Relaxed structures: Fd-3m MgAl2O4(110) on Pbam Bi2Al4O9(100)

1 cell of MgAl2O4(110) on 1 of Bi2Al4O9(100), with [1-10] along [001]; the film is strained by +0.5% and −0.4% in the plane and −0.1% along its normal. The learned potential PET-MAD placed the film on the substrate, for up to three pairs of terminations. DFT then relaxed up to 6 Å on each side of the interface, with the rest of the substrate held and the rest of the film rigid, and the same atoms of each slab alone.

The strained slab of Fd-3m MgAl2O4(110) alone (28 Al, 14 Mg and 56 O atoms), relaxed in r2SCAN+rVV10:
98
Lattice="5.6766 0 0 0 8.1016 0 0 0 33.6" pbc="T T F"
O 3.766 3.348 6.86
O 2.998 8.097 7.065
Al 3.088 1.797 7.194
Mg 3.028 4.797 8.046
Mg 5.545 2.93 8.115
O 1.577 1.776 8.167
O 1.486 5.986 8.275
Al 1.654 7.766 8.345
O 4.445 6.032 8.368
O 4.287 1.529 8.524
Al 4.237 7.77 8.478
O 0.154 7.793 9.409
Al 0.14 5.809 9.552
O 2.861 8.04 9.684
Al 2.925 1.837 9.811
O 2.936 3.714 9.803
O 0.085 3.933 9.78
Mg 0.085 0.789 11.065
O 1.633 1.947 11.122
Al 1.5 3.86 11.088
Al 4.348 3.873 11.1
O 1.341 5.74 11.092
O 4.518 5.759 11.108
O 4.201 1.939 11.165
Mg 2.92 6.806 11.172
O 2.921 3.734 12.38
O 0.083 3.968 12.379
Al 2.921 1.826 12.529
Al 0.083 5.877 12.529
O 0.082 7.785 12.678
O 2.922 8.018 12.679
O 1.649 1.711 13.954
O 4.192 1.71 13.954
Mg 0.081 2.842 13.953
Mg 2.922 4.861 13.954
O 1.355 5.993 13.953
O 4.489 5.991 13.952
Al 1.502 7.902 13.953
Al 4.34 7.902 13.953
O 0.082 7.785 15.229
O 2.921 8.018 15.227
Al 2.921 1.826 15.377
Al 0.083 5.876 15.377
O 2.92 3.735 15.527
O 0.084 3.968 15.527
Mg 0.084 0.81 16.802
O 1.651 1.941 16.801
O 4.194 1.942 16.801
Al 1.502 3.851 16.802
Al 4.34 3.852 16.802
O 1.354 5.761 16.802
O 4.487 5.761 16.803
Mg 2.92 6.893 16.801
O 2.921 3.734 18.077
O 0.083 3.968 18.076
Al 2.921 1.826 18.226
Al 0.083 5.877 18.226
O 0.082 7.785 18.375
O 2.922 8.018 18.375
Mg 0.081 2.842 19.649
O 1.355 5.993 19.65
O 4.489 5.991 19.649
Al 1.502 7.902 19.65
O 1.649 1.711 19.651
O 4.192 1.71 19.65
Mg 2.922 4.861 19.65
Al 4.34 7.902 19.65
O 0.082 7.785 20.925
O 2.921 8.018 20.924
Al 2.921 1.826 21.074
Al 0.083 5.876 21.074
O 2.92 3.735 21.223
O 0.084 3.968 21.224
O 4.203 1.94 22.431
Mg 2.918 6.806 22.431
Mg 0.087 0.789 22.534
O 1.633 1.946 22.477
Al 1.5 3.86 22.513
Al 4.348 3.876 22.499
O 1.341 5.738 22.506
O 4.515 5.759 22.486
Al 2.932 1.839 23.774
O 2.936 3.708 23.797
O 0.087 3.935 23.817
O 2.85 8.049 23.912
Al 0.141 5.811 24.044
O 0.152 7.795 24.19
O 4.281 1.53 25.07
Al 4.233 7.778 25.113
O 4.44 6.039 25.221
O 1.484 5.99 25.327
Al 1.649 7.775 25.258
O 1.559 1.776 25.46
Mg 5.538 2.93 25.481
Mg 3.029 4.798 25.54
Al 3.079 1.8 26.4
O 2.998 8.097 26.532
O 3.768 3.351 26.729
